Relaxed structures from a DFT study of an adlayer of atomic Cl on Co/Si-terminated CoSi(100)

They can include metastable forms and reference structures, such as a clean host or a free molecule. Learned potentials proposed many of the starting structures, and made any amorphous part.

A slab (Cl12Co48Si48), relaxed in rev-vdW-DF2 with the first 48 atoms held:
108
Lattice="12.4992 0 0 -3.1248 9.3744 0 0 0 25" pbc="T T F"
Co 0 2.219 6
Co 6.25 2.219 6
Co 3.125 5.344 6
Co 9.374 5.344 6
Co 0 8.469 6
Co 6.25 8.469 6
Si 0.983 0 6.055
Si 7.232 0 6.055
Si 4.107 3.125 6.055
Si 10.357 3.125 6.055
Si 0.983 6.25 6.055
Si 7.232 6.25 6.055
Si 4.687 0.58 6.874
Si 10.937 0.58 6.874
Co 2.468 1.562 6.929
Co 8.718 1.562 6.929
Si 1.562 3.704 6.874
Si 7.812 3.704 6.874
Co -0.657 4.687 6.929
Co 5.593 4.687 6.929
Si -1.562 6.829 6.874
Si 4.687 6.829 6.874
Co 2.468 7.812 6.929
Co 8.718 7.812 6.929
Co 4.687 2.468 8.21
Co 10.937 2.468 8.21
Co 1.562 5.593 8.21
Co 7.812 5.593 8.21
Co -1.562 8.718 8.21
Co 4.687 8.718 8.21
Si 0.58 1.562 8.264
Si 6.829 1.562 8.264
Si 3.704 4.687 8.264
Si 9.954 4.687 8.264
Si 0.58 7.812 8.264
Si 6.829 7.812 8.264
Co 5.344 0 9.139
Co 11.594 0 9.139
Si 3.125 0.983 9.084
Si 9.374 0.983 9.084
Co 2.219 3.125 9.139
Co 8.469 3.125 9.139
Si 0 4.107 9.084
Si 6.25 4.107 9.084
Co -0.906 6.25 9.139
Co 5.344 6.25 9.139
Si 3.125 7.232 9.084
Si 9.374 7.232 9.084
Si 0.985 0.011 10.449
Si 7.234 0.011 10.449
Co -0.004 2.225 10.436
Co 6.246 2.225 10.436
Co 3.108 5.327 10.421
Co 9.357 5.327 10.421
Co 0.027 8.469 10.398
Co 6.277 8.469 10.399
Si 4.106 3.095 10.513
Si 10.356 3.095 10.513
Si 0.989 6.239 10.493
Si 7.238 6.239 10.493
Si 4.688 0.578 11.33
Si 10.937 0.578 11.33
Co 2.501 1.526 11.325
Co 8.75 1.526 11.326
Co -0.622 4.657 11.323
Co 5.627 4.657 11.324
Si -1.56 6.803 11.274
Si 4.689 6.803 11.274
Co 2.479 7.783 11.341
Co 8.729 7.783 11.341
Si 1.581 3.655 11.356
Si 7.831 3.655 11.356
Co -1.527 8.711 12.496
Co 4.723 8.711 12.496
Si 0.618 1.509 12.737
Si 6.867 1.509 12.737
Co 4.741 2.497 12.724
Co 10.991 2.497 12.724
Si 3.714 4.716 12.655
Si 9.963 4.715 12.655
Co 1.588 5.575 12.684
Co 7.837 5.575 12.684
Si 0.569 7.809 12.707
Si 6.819 7.809 12.707
Co 2.245 9.293 13.441
Co 8.495 9.292 13.441
Co 2.251 2.981 13.535
Co 8.5 2.981 13.535
Si 0.046 4.074 13.529
Si 6.295 4.074 13.529
Co -0.938 6.156 13.454
Co 5.311 6.157 13.454
Si 3.305 7.287 13.575
Si 9.554 7.286 13.575
Si 3.13 0.705 13.688
Si 9.38 0.704 13.688
Cl 4.08 3.071 14.914
Cl 10.329 3.071 14.913
Cl 2.102 6.187 14.954
Cl 8.351 6.187 14.954
Cl 0.911 3.309 15.384
Cl 7.16 3.308 15.384
Cl 5.698 0.024 15.571
Cl 11.948 0.023 15.57
Cl -0.998 6.26 15.627
Cl 5.25 6.259 15.627
Cl 2.563 0.337 15.657
Cl 8.812 0.338 15.657

A slab (Cl13Co48Si48), relaxed in rev-vdW-DF2 with the first 48 atoms held:
109
Lattice="12.4992 0 0 -3.1248 9.3744 0 0 0 25" pbc="T T F"
Co 0 2.219 6
Co 6.25 2.219 6
Co 3.125 5.344 6
Co 9.374 5.344 6
Co 0 8.469 6
Co 6.25 8.469 6
Si 0.983 0 6.055
Si 7.232 0 6.055
Si 4.107 3.125 6.055
Si 10.357 3.125 6.055
Si 0.983 6.25 6.055
Si 7.232 6.25 6.055
Si 4.687 0.58 6.874
Si 10.937 0.58 6.874
Co 2.468 1.562 6.929
Co 8.718 1.562 6.929
Si 1.562 3.704 6.874
Si 7.812 3.704 6.874
Co -0.657 4.687 6.929
Co 5.593 4.687 6.929
Si -1.562 6.829 6.874
Si 4.687 6.829 6.874
Co 2.468 7.812 6.929
Co 8.718 7.812 6.929
Co 4.687 2.468 8.21
Co 10.937 2.468 8.21
Co 1.562 5.593 8.21
Co 7.812 5.593 8.21
Co -1.562 8.718 8.21
Co 4.687 8.718 8.21
Si 0.58 1.562 8.264
Si 6.829 1.562 8.264
Si 3.704 4.687 8.264
Si 9.954 4.687 8.264
Si 0.58 7.812 8.264
Si 6.829 7.812 8.264
Co 5.344 0 9.139
Co 11.594 0 9.139
Si 3.125 0.983 9.084
Si 9.374 0.983 9.084
Co 2.219 3.125 9.139
Co 8.469 3.125 9.139
Si 0 4.107 9.084
Si 6.25 4.107 9.084
Co -0.906 6.25 9.139
Co 5.344 6.25 9.139
Si 3.125 7.232 9.084
Si 9.374 7.232 9.084
Co -0.003 2.213 10.418
Co 6.242 2.195 10.422
Co 3.139 5.335 10.41
Co 9.382 5.359 10.396
Co 0 8.47 10.438
Co 6.253 8.469 10.429
Si 4.111 3.107 10.491
Si 10.361 3.133 10.454
Si 0.985 6.243 10.469
Si 7.227 6.253 10.476
Si 4.112 9.345 10.519
Si -2.143 9.354 10.532
Si 4.716 0.508 11.339
Si 10.966 0.514 11.327
Co 8.758 1.534 11.316
Si 1.541 3.681 11.305
Si 7.775 3.671 11.317
Co -0.644 4.693 11.288
Co 5.622 4.663 11.27
Si -1.547 6.82 11.339
Si 4.702 6.827 11.319
Co 2.51 7.752 11.32
Co 8.767 7.767 11.348
Co 2.456 1.535 11.376
Co 4.695 2.386 12.63
Co 10.95 2.445 12.563
Si 9.945 4.731 12.637
Co 1.642 5.557 12.566
Co 7.842 5.551 12.565
Si 6.873 1.639 12.67
Si 0.55 1.725 12.736
Si 3.81 4.665 12.677
Si 0.632 7.742 12.732
Si 6.882 7.785 12.736
Co -1.472 8.694 12.724
Co 4.774 8.759 12.716
Co 8.564 3.042 13.432
Co 5.389 6.194 13.392
Si 3.209 0.898 13.528
Si 9.486 0.97 13.517
Co 2.3 9.193 13.506
Co 8.515 9.276 13.518
Co 2.301 3.026 13.571
Co -0.956 6.113 13.563
Si 3.219 6.987 13.678
Si 9.329 6.989 13.702
Si -1.123 3.763 14.279
Si 6.838 4.545 14.301
Cl 0.957 4.595 14.372
Cl 5.357 3.008 14.737
Cl 0.989 0.036 14.862
Cl 7.248 0.057 14.908
Cl 4.14 0.136 15.348
Cl 10.324 0.241 15.413
Cl -0.583 6.708 15.643
Cl 8.222 3.487 15.676
Cl 5.832 5.931 15.662
Cl 2.787 6.66 15.728
Cl 8.847 6.752 15.743
Cl 2.486 2.735 15.785
Cl 11.367 3.315 16.28

A slab (Cl13Co48Si48), relaxed in rev-vdW-DF2 with the first 48 atoms held:
109
Lattice="12.4992 0 0 -3.1248 9.3744 0 0 0 25" pbc="T T F"
Co 0 2.219 6
Co 6.25 2.219 6
Co 3.125 5.344 6
Co 9.374 5.344 6
Co 0 8.469 6
Co 6.25 8.469 6
Si 0.983 0 6.055
Si 7.232 0 6.055
Si 4.107 3.125 6.055
Si 10.357 3.125 6.055
Si 0.983 6.25 6.055
Si 7.232 6.25 6.055
Si 4.687 0.58 6.874
Si 10.937 0.58 6.874
Co 2.468 1.562 6.929
Co 8.718 1.562 6.929
Si 1.562 3.704 6.874
Si 7.812 3.704 6.874
Co -0.657 4.687 6.929
Co 5.593 4.687 6.929
Si -1.562 6.829 6.874
Si 4.687 6.829 6.874
Co 2.468 7.812 6.929
Co 8.718 7.812 6.929
Co 4.687 2.468 8.21
Co 10.937 2.468 8.21
Co 1.562 5.593 8.21
Co 7.812 5.593 8.21
Co -1.562 8.718 8.21
Co 4.687 8.718 8.21
Si 0.58 1.562 8.264
Si 6.829 1.562 8.264
Si 3.704 4.687 8.264
Si 9.954 4.687 8.264
Si 0.58 7.812 8.264
Si 6.829 7.812 8.264
Co 5.344 0 9.139
Co 11.594 0 9.139
Si 3.125 0.983 9.084
Si 9.374 0.983 9.084
Co 2.219 3.125 9.139
Co 8.469 3.125 9.139
Si 0 4.107 9.084
Si 6.25 4.107 9.084
Co -0.906 6.25 9.139
Co 5.344 6.25 9.139
Si 3.125 7.232 9.084
Si 9.374 7.232 9.084
Co 0.014 2.235 10.414
Co 6.248 2.228 10.424
Co 3.145 5.341 10.421
Co 9.388 5.351 10.419
Co 0.021 8.458 10.387
Co 6.257 8.472 10.412
Si 0.984 0.007 10.453
Si 4.115 3.127 10.507
Si 10.35 3.118 10.502
Si 1.006 6.228 10.483
Si 7.234 6.226 10.493
Si 4.106 9.371 10.477
Si 4.678 0.545 11.293
Si 10.947 0.558 11.315
Co 2.454 1.53 11.317
Co 8.757 1.526 11.334
Si 1.601 3.649 11.348
Co -0.642 4.656 11.345
Co 5.642 4.675 11.318
Si -1.526 6.8 11.271
Co 2.491 7.782 11.277
Si 7.786 3.653 11.418
Si 4.669 6.793 11.367
Co 8.72 7.789 11.357
Co -1.541 8.702 12.503
Co 4.616 2.387 12.612
Co 11.005 2.434 12.597
Co 1.632 5.537 12.603
Co 7.933 5.574 12.626
Co 4.726 8.71 12.576
Si 6.819 1.559 12.684
Si 3.852 4.732 12.729
Si 0.612 7.811 12.681
Si 6.834 7.817 12.699
Si 0.635 1.508 12.844
Si 10.007 4.654 12.855
Co -0.866 6.18 13.448
Co 2.231 9.317 13.38
Co 8.635 2.941 13.519
Co 2.239 2.995 13.544
Si 0.079 4.063 13.512
Si 9.548 7.097 13.467
Co 8.476 9.293 13.499
Si 3.145 0.717 13.65
Co 5.506 6.207 13.555
Si 9.383 0.744 13.734
Si 3.692 7.752 14.293
Si 7.081 4.857 14.558
Cl 4.129 3.347 14.75
Cl 2.244 6.21 14.702
Cl 7.001 2.713 15.11
Cl -0.403 1.239 15.152
Cl 10.024 3.698 15.17
Cl 8.686 7.699 15.312
Cl 1.049 3.665 15.443
Cl -0.77 6.485 15.594
Cl 2.706 0.503 15.697
Cl 5.038 6.805 15.72
Cl 2.678 9.143 15.661
Cl 9.1 0.465 15.823
Cl 7.485 5.228 16.592

A slab (Cl13Co48Si48), relaxed in rev-vdW-DF2 with the first 48 atoms held:
109
Lattice="12.4992 0 0 -3.1248 9.3744 0 0 0 25" pbc="T T F"
Co 0 2.219 6
Co 6.25 2.219 6
Co 3.125 5.344 6
Co 9.374 5.344 6
Co 0 8.469 6
Co 6.25 8.469 6
Si 0.983 0 6.055
Si 7.232 0 6.055
Si 4.107 3.125 6.055
Si 10.357 3.125 6.055
Si 0.983 6.25 6.055
Si 7.232 6.25 6.055
Si 4.687 0.58 6.874
Si 10.937 0.58 6.874
Co 2.468 1.562 6.929
Co 8.718 1.562 6.929
Si 1.562 3.704 6.874
Si 7.812 3.704 6.874
Co -0.657 4.687 6.929
Co 5.593 4.687 6.929
Si -1.562 6.829 6.874
Si 4.687 6.829 6.874
Co 2.468 7.812 6.929
Co 8.718 7.812 6.929
Co 4.687 2.468 8.21
Co 10.937 2.468 8.21
Co 1.562 5.593 8.21
Co 7.812 5.593 8.21
Co -1.562 8.718 8.21
Co 4.687 8.718 8.21
Si 0.58 1.562 8.264
Si 6.829 1.562 8.264
Si 3.704 4.687 8.264
Si 9.954 4.687 8.264
Si 0.58 7.812 8.264
Si 6.829 7.812 8.264
Co 5.344 0 9.139
Co 11.594 0 9.139
Si 3.125 0.983 9.084
Si 9.374 0.983 9.084
Co 2.219 3.125 9.139
Co 8.469 3.125 9.139
Si 0 4.107 9.084
Si 6.25 4.107 9.084
Co -0.906 6.25 9.139
Co 5.344 6.25 9.139
Si 3.125 7.232 9.084
Si 9.374 7.232 9.084
Co -0.008 2.211 10.422
Co 6.231 2.191 10.415
Co 3.123 5.336 10.405
Co 9.377 5.349 10.39
Co -0.004 8.472 10.434
Co 6.258 8.471 10.433
Si 4.099 3.102 10.502
Si 10.361 3.117 10.479
Si 0.977 6.226 10.503
Si 7.225 6.244 10.474
Si 4.113 9.337 10.515
Si -2.137 9.359 10.521
Si 4.719 0.507 11.343
Co 2.508 1.534 11.349
Co 8.762 1.518 11.32
Si 1.516 3.709 11.339
Si 7.772 3.66 11.305
Co 5.6 4.644 11.277
Co -0.651 4.683 11.271
Si 4.703 6.809 11.316
Si -1.573 6.851 11.302
Co 2.521 7.739 11.312
Co 8.765 7.763 11.343
Si 10.971 0.521 11.351
Co 7.842 5.529 12.543
Si 6.844 1.619 12.647
Si 0.6 1.671 12.648
Co 10.964 2.443 12.631
Co 1.579 5.583 12.65
Co 4.674 2.371 12.666
Si 3.746 4.674 12.673
Si 9.986 4.666 12.656
Si 6.889 7.75 12.74
Si 0.632 7.767 12.685
Co 4.786 8.732 12.706
Co -1.455 8.826 12.745
Co -0.902 6.201 13.343
Co 8.5 3.014 13.414
Co 5.405 6.155 13.381
Si 9.463 0.943 13.512
Co 2.18 3.185 13.465
Co 2.333 9.173 13.488
Co 8.524 9.217 13.532
Si 3.225 0.939 13.645
Si 9.373 6.896 13.68
Si 3.225 6.966 13.652
Si 6.843 4.483 14.278
Cl 5.306 3.009 14.789
Cl -0.954 3.176 14.794
Si 0.788 4.622 14.773
Cl 7.303 0.01 14.901
Cl -2.166 9.066 14.887
Cl 10.367 0.253 15.413
Cl 2.448 2.161 15.386
Cl 1.113 9.174 15.372
Cl -0.471 6.322 15.501
Cl 5.9 5.912 15.645
Cl 8.272 3.372 15.653
Cl 8.933 6.545 15.732
Cl 2.872 6.572 15.721
Cl 1.109 4.235 16.878

A slab (Cl13Co48Si48), relaxed in rev-vdW-DF2 with the first 48 atoms held:
109
Lattice="12.4992 0 0 -3.1248 9.3744 0 0 0 25" pbc="T T F"
Co 0 2.219 6
Co 6.25 2.219 6
Co 3.125 5.344 6
Co 9.374 5.344 6
Co 0 8.469 6
Co 6.25 8.469 6
Si 0.983 0 6.055
Si 7.232 0 6.055
Si 4.107 3.125 6.055
Si 10.357 3.125 6.055
Si 0.983 6.25 6.055
Si 7.232 6.25 6.055
Si 4.687 0.58 6.874
Si 10.937 0.58 6.874
Co 2.468 1.562 6.929
Co 8.718 1.562 6.929
Si 1.562 3.704 6.874
Si 7.812 3.704 6.874
Co -0.657 4.687 6.929
Co 5.593 4.687 6.929
Si -1.562 6.829 6.874
Si 4.687 6.829 6.874
Co 2.468 7.812 6.929
Co 8.718 7.812 6.929
Co 4.687 2.468 8.21
Co 10.937 2.468 8.21
Co 1.562 5.593 8.21
Co 7.812 5.593 8.21
Co -1.562 8.718 8.21
Co 4.687 8.718 8.21
Si 0.58 1.562 8.264
Si 6.829 1.562 8.264
Si 3.704 4.687 8.264
Si 9.954 4.687 8.264
Si 0.58 7.812 8.264
Si 6.829 7.812 8.264
Co 5.344 0 9.139
Co 11.594 0 9.139
Si 3.125 0.983 9.084
Si 9.374 0.983 9.084
Co 2.219 3.125 9.139
Co 8.469 3.125 9.139
Si 0 4.107 9.084
Si 6.25 4.107 9.084
Co -0.906 6.25 9.139
Co 5.344 6.25 9.139
Si 3.125 7.232 9.084
Si 9.374 7.232 9.084
Co 6.263 2.234 10.405
Co 0.011 2.251 10.418
Co 3.138 5.343 10.42
Co 9.395 5.354 10.416
Co 0.005 8.456 10.388
Co 6.259 8.473 10.406
Si 0.976 0.003 10.457
Si 4.114 3.143 10.495
Si 10.355 3.139 10.517
Si 0.995 6.215 10.513
Si 7.232 6.224 10.496
Si 4.113 9.359 10.464
Si 4.677 0.526 11.264
Si 10.949 0.564 11.313
Co 2.45 1.512 11.311
Co 8.763 1.529 11.315
Si 1.604 3.667 11.332
Co 5.626 4.674 11.34
Si -1.539 6.806 11.279
Co 2.484 7.77 11.282
Co 8.724 7.792 11.347
Si 7.79 3.665 11.408
Co -0.638 4.662 11.411
Si 4.652 6.777 11.377
Co 4.665 2.353 12.524
Co -1.537 8.725 12.518
Si 6.846 1.529 12.635
Co 10.988 2.428 12.601
Co 7.944 5.584 12.622
Co 4.732 8.712 12.564
Co 1.623 5.517 12.657
Si 0.608 7.834 12.681
Si 6.837 7.835 12.687
Si 0.625 1.553 12.873
Si 3.892 4.689 12.866
Si 10.024 4.633 12.952
Co 2.361 2.965 13.393
Co -0.889 6.228 13.441
Co 2.253 9.326 13.364
Co 8.572 2.942 13.495
Co 5.477 6.25 13.547
Si 9.52 7.123 13.479
Co 8.482 9.306 13.49
Si 3.215 0.773 13.673
Si 9.387 0.776 13.723
Si 0.177 4.059 13.688
Si 3.68 7.744 14.278
Si 7.011 4.886 14.515
Cl 2.143 6.296 14.737
Cl 6.732 2.752 14.946
Cl 3.715 3.649 15.039
Cl -0.197 1.242 15.108
Cl 9.898 3.705 15.169
Cl 8.516 7.728 15.284
Cl -0.961 6.736 15.539
Cl 2.736 9.189 15.641
Cl 2.809 0.591 15.727
Cl 5.027 6.843 15.719
Cl 9.132 0.56 15.821
Cl 0.487 3.983 15.796
Cl 7.415 5.167 16.562

A slab (Cl14Co48Si48), relaxed in rev-vdW-DF2 with the first 48 atoms held:
110
Lattice="12.4992 0 0 -3.1248 9.3744 0 0 0 25" pbc="T T F"
Co 0 2.219 6
Co 6.25 2.219 6
Co 3.125 5.344 6
Co 9.374 5.344 6
Co 0 8.469 6
Co 6.25 8.469 6
Si 0.983 0 6.055
Si 7.232 0 6.055
Si 4.107 3.125 6.055
Si 10.357 3.125 6.055
Si 0.983 6.25 6.055
Si 7.232 6.25 6.055
Si 4.687 0.58 6.874
Si 10.937 0.58 6.874
Co 2.468 1.562 6.929
Co 8.718 1.562 6.929
Si 1.562 3.704 6.874
Si 7.812 3.704 6.874
Co -0.657 4.687 6.929
Co 5.593 4.687 6.929
Si -1.562 6.829 6.874
Si 4.687 6.829 6.874
Co 2.468 7.812 6.929
Co 8.718 7.812 6.929
Co 4.687 2.468 8.21
Co 10.937 2.468 8.21
Co 1.562 5.593 8.21
Co 7.812 5.593 8.21
Co -1.562 8.718 8.21
Co 4.687 8.718 8.21
Si 0.58 1.562 8.264
Si 6.829 1.562 8.264
Si 3.704 4.687 8.264
Si 9.954 4.687 8.264
Si 0.58 7.812 8.264
Si 6.829 7.812 8.264
Co 5.344 0 9.139
Co 11.594 0 9.139
Si 3.125 0.983 9.084
Si 9.374 0.983 9.084
Co 2.219 3.125 9.139
Co 8.469 3.125 9.139
Si 0 4.107 9.084
Si 6.25 4.107 9.084
Co -0.906 6.25 9.139
Co 5.344 6.25 9.139
Si 3.125 7.232 9.084
Si 9.374 7.232 9.084
Co 0.02 2.203 10.418
Co 6.249 2.189 10.438
Co 3.131 5.332 10.403
Co 9.387 5.362 10.423
Co -0.028 8.472 10.419
Co 6.248 8.47 10.399
Si 4.114 3.08 10.505
Si 10.366 3.13 10.462
Si 0.974 6.252 10.468
Si 7.244 6.252 10.481
Si 4.094 9.349 10.494
Si -2.142 9.34 10.561
Si 10.93 0.576 11.275
Co 8.728 1.529 11.321
Si 1.605 3.628 11.323
Si 7.845 3.638 11.323
Co 5.64 4.641 11.28
Co -0.642 4.669 11.299
Si 4.644 6.801 11.343
Co 2.474 7.791 11.253
Co 8.744 7.825 11.326
Si 4.663 0.54 11.42
Co 2.508 1.501 11.371
Si -1.617 6.85 11.387
Co 1.595 5.525 12.541
Co 10.959 2.495 12.568
Co 7.857 5.508 12.594
Co 4.77 8.678 12.613
Si 6.818 1.43 12.743
Si 0.589 1.56 12.699
Co 4.76 2.51 12.671
Si 3.734 4.778 12.669
Si 6.884 7.795 12.662
Si 0.567 7.855 12.655
Si 9.997 4.733 12.76
Co -1.623 8.689 12.97
Co 11.525 0.031 13.439
Co 5.448 6.097 13.368
Co -0.833 6.156 13.408
Si 9.39 0.814 13.491
Co 8.529 2.924 13.55
Si 6.329 4.027 13.456
Si 0.046 4.061 13.46
Co 2.527 8.895 13.532
Co 2.166 2.949 13.601
Si 2.376 0.782 14.478
Cl 2.175 6.595 14.457
Cl 8.302 6.255 14.67
Cl 4.032 3.185 14.838
Si -2.368 7.541 14.806
Cl 4.377 0.217 15.145
Cl 10.063 3.619 15.074
Si 4.139 8.37 15.143
Cl 11.646 0.969 15.339
Cl 7.047 3.238 15.385
Cl 0.922 3.68 15.413
Cl 5.183 6.471 15.534
Cl -0.705 6.372 15.654
Cl 8.771 0.332 15.902
Cl 1.982 0.969 16.553
Cl 9.442 7.841 16.808
Cl 3.179 8.251 17.044

A slab (Cl14Co48Si48), relaxed in rev-vdW-DF2 with the first 48 atoms held:
110
Lattice="12.4992 0 0 -3.1248 9.3744 0 0 0 25" pbc="T T F"
Co 0 2.219 6
Co 6.25 2.219 6
Co 3.125 5.344 6
Co 9.374 5.344 6
Co 0 8.469 6
Co 6.25 8.469 6
Si 0.983 0 6.055
Si 7.232 0 6.055
Si 4.107 3.125 6.055
Si 10.357 3.125 6.055
Si 0.983 6.25 6.055
Si 7.232 6.25 6.055
Si 4.687 0.58 6.874
Si 10.937 0.58 6.874
Co 2.468 1.562 6.929
Co 8.718 1.562 6.929
Si 1.562 3.704 6.874
Si 7.812 3.704 6.874
Co -0.657 4.687 6.929
Co 5.593 4.687 6.929
Si -1.562 6.829 6.874
Si 4.687 6.829 6.874
Co 2.468 7.812 6.929
Co 8.718 7.812 6.929
Co 4.687 2.468 8.21
Co 10.937 2.468 8.21
Co 1.562 5.593 8.21
Co 7.812 5.593 8.21
Co -1.562 8.718 8.21
Co 4.687 8.718 8.21
Si 0.58 1.562 8.264
Si 6.829 1.562 8.264
Si 3.704 4.687 8.264
Si 9.954 4.687 8.264
Si 0.58 7.812 8.264
Si 6.829 7.812 8.264
Co 5.344 0 9.139
Co 11.594 0 9.139
Si 3.125 0.983 9.084
Si 9.374 0.983 9.084
Co 2.219 3.125 9.139
Co 8.469 3.125 9.139
Si 0 4.107 9.084
Si 6.25 4.107 9.084
Co -0.906 6.25 9.139
Co 5.344 6.25 9.139
Si 3.125 7.232 9.084
Si 9.374 7.232 9.084
Co -0.008 2.197 10.43
Co 6.242 2.197 10.43
Co 3.134 5.34 10.401
Co 9.384 5.34 10.401
Co -0.03 8.469 10.419
Co 6.219 8.469 10.419
Si 4.109 3.094 10.494
Si 10.359 3.094 10.494
Si 0.989 6.252 10.471
Si 7.239 6.252 10.471
Si -2.164 9.342 10.556
Si 4.085 9.342 10.556
Co 2.484 1.501 11.345
Co 8.733 1.501 11.345
Si 1.61 3.617 11.32
Si 7.859 3.617 11.32
Co -0.598 4.657 11.271
Co 5.652 4.657 11.271
Si -1.589 6.834 11.344
Si 4.66 6.834 11.344
Co 2.513 7.77 11.264
Co 8.763 7.77 11.264
Si 4.629 0.563 11.385
Si 10.879 0.563 11.385
Si 3.773 4.786 12.636
Si 10.023 4.786 12.636
Co 1.635 5.5 12.565
Co 7.884 5.5 12.565
Si 0.627 7.832 12.639
Si 6.877 7.832 12.639
Si 0.565 1.541 12.696
Si 6.815 1.541 12.696
Co 4.728 2.553 12.654
Co 10.978 2.553 12.654
Co -1.556 8.646 12.863
Co 4.694 8.646 12.863
Co 2.405 9.17 13.335
Co 8.654 9.17 13.335
Si 0.073 4.059 13.433
Si 6.322 4.059 13.433
Co -0.799 6.138 13.375
Co 5.451 6.138 13.375
Co 2.177 2.902 13.576
Co 8.427 2.902 13.576
Si 2.394 0.745 14.381
Si 8.643 0.745 14.381
Cl 2.227 6.109 14.651
Cl 8.477 6.109 14.651
Si -2.34 7.511 14.709
Si 3.91 7.51 14.708
Cl 4.024 3.159 14.849
Cl 10.273 3.159 14.849
Cl 4.382 0.149 15.113
Cl 10.632 0.149 15.113
Cl 0.823 3.511 15.39
Cl 7.073 3.511 15.39
Cl -0.707 6.308 15.617
Cl 5.543 6.308 15.617
Cl 1.848 0.901 16.412
Cl 8.097 0.901 16.412
Cl 3.21 7.868 16.714
Cl 9.46 7.869 16.714

A slab (Cl16Co48Si48), relaxed in rev-vdW-DF2 with the first 48 atoms held:
112
Lattice="12.4992 0 0 -3.1248 9.3744 0 0 0 25" pbc="T T F"
Co 0 2.219 6
Co 6.25 2.219 6
Co 3.125 5.344 6
Co 9.374 5.344 6
Co 0 8.469 6
Co 6.25 8.469 6
Si 0.983 0 6.055
Si 7.232 0 6.055
Si 4.107 3.125 6.055
Si 10.357 3.125 6.055
Si 0.983 6.25 6.055
Si 7.232 6.25 6.055
Si 4.687 0.58 6.874
Si 10.937 0.58 6.874
Co 2.468 1.562 6.929
Co 8.718 1.562 6.929
Si 1.562 3.704 6.874
Si 7.812 3.704 6.874
Co -0.657 4.687 6.929
Co 5.593 4.687 6.929
Si -1.562 6.829 6.874
Si 4.687 6.829 6.874
Co 2.468 7.812 6.929
Co 8.718 7.812 6.929
Co 4.687 2.468 8.21
Co 10.937 2.468 8.21
Co 1.562 5.593 8.21
Co 7.812 5.593 8.21
Co -1.562 8.718 8.21
Co 4.687 8.718 8.21
Si 0.58 1.562 8.264
Si 6.829 1.562 8.264
Si 3.704 4.687 8.264
Si 9.954 4.687 8.264
Si 0.58 7.812 8.264
Si 6.829 7.812 8.264
Co 5.344 0 9.139
Co 11.594 0 9.139
Si 3.125 0.983 9.084
Si 9.374 0.983 9.084
Co 2.219 3.125 9.139
Co 8.469 3.125 9.139
Si 0 4.107 9.084
Si 6.25 4.107 9.084
Co -0.906 6.25 9.139
Co 5.344 6.25 9.139
Si 3.125 7.232 9.084
Si 9.374 7.232 9.084
Co -0.044 2.196 10.416
Co 6.206 2.196 10.416
Co 3.135 5.351 10.399
Co 9.384 5.351 10.399
Co -0.006 8.466 10.422
Co 6.243 8.466 10.422
Si 0.983 6.258 10.494
Si 7.233 6.258 10.494
Si -2.152 9.355 10.519
Si 4.098 9.355 10.519
Si 4.096 3.091 10.552
Si 10.345 3.091 10.552
Si 1.489 3.695 11.249
Si 7.739 3.695 11.249
Co 2.519 1.513 11.294
Co 8.769 1.513 11.294
Co -0.615 4.689 11.272
Co 5.634 4.689 11.272
Si -1.542 6.809 11.33
Si 4.708 6.809 11.33
Co 2.49 7.755 11.319
Co 8.739 7.755 11.319
Si 4.642 0.552 11.356
Si 10.891 0.552 11.357
Si 3.843 4.705 12.626
Si 10.093 4.705 12.626
Co 1.693 5.583 12.595
Co 7.943 5.584 12.595
Si 0.662 1.622 12.655
Si 6.912 1.622 12.655
Co -1.568 8.645 12.659
Co 4.681 8.645 12.659
Co 4.769 2.429 12.839
Co 11.019 2.429 12.84
Si 0.609 7.738 12.875
Si 6.858 7.738 12.876
Co 2.384 3.121 13.228
Co 8.634 3.121 13.228
Co 2.224 9.248 13.354
Co 8.474 9.248 13.354
Co -1 6.209 13.584
Co 5.25 6.209 13.584
Si 3.128 7.163 13.675
Si 9.378 7.162 13.675
Cl 1.356 4.497 14.539
Cl 7.605 4.496 14.538
Si -0.469 3.236 14.647
Si 5.78 3.235 14.647
Si 3.331 1.759 14.694
Si 9.581 1.759 14.694
Cl 1.666 0.261 14.773
Cl 7.916 0.261 14.774
Cl 0.016 7.165 15.279
Cl 6.266 7.165 15.279
Cl 4.713 0.263 15.4
Cl 10.963 0.263 15.4
Cl 4.594 4.829 15.384
Cl 10.844 4.829 15.384
Cl 2.987 7.104 15.841
Cl 9.236 7.104 15.841
Cl 0.075 2.56 16.529
Cl 6.325 2.56 16.529
Cl 3.092 2.443 16.685
Cl 9.342 2.443 16.685
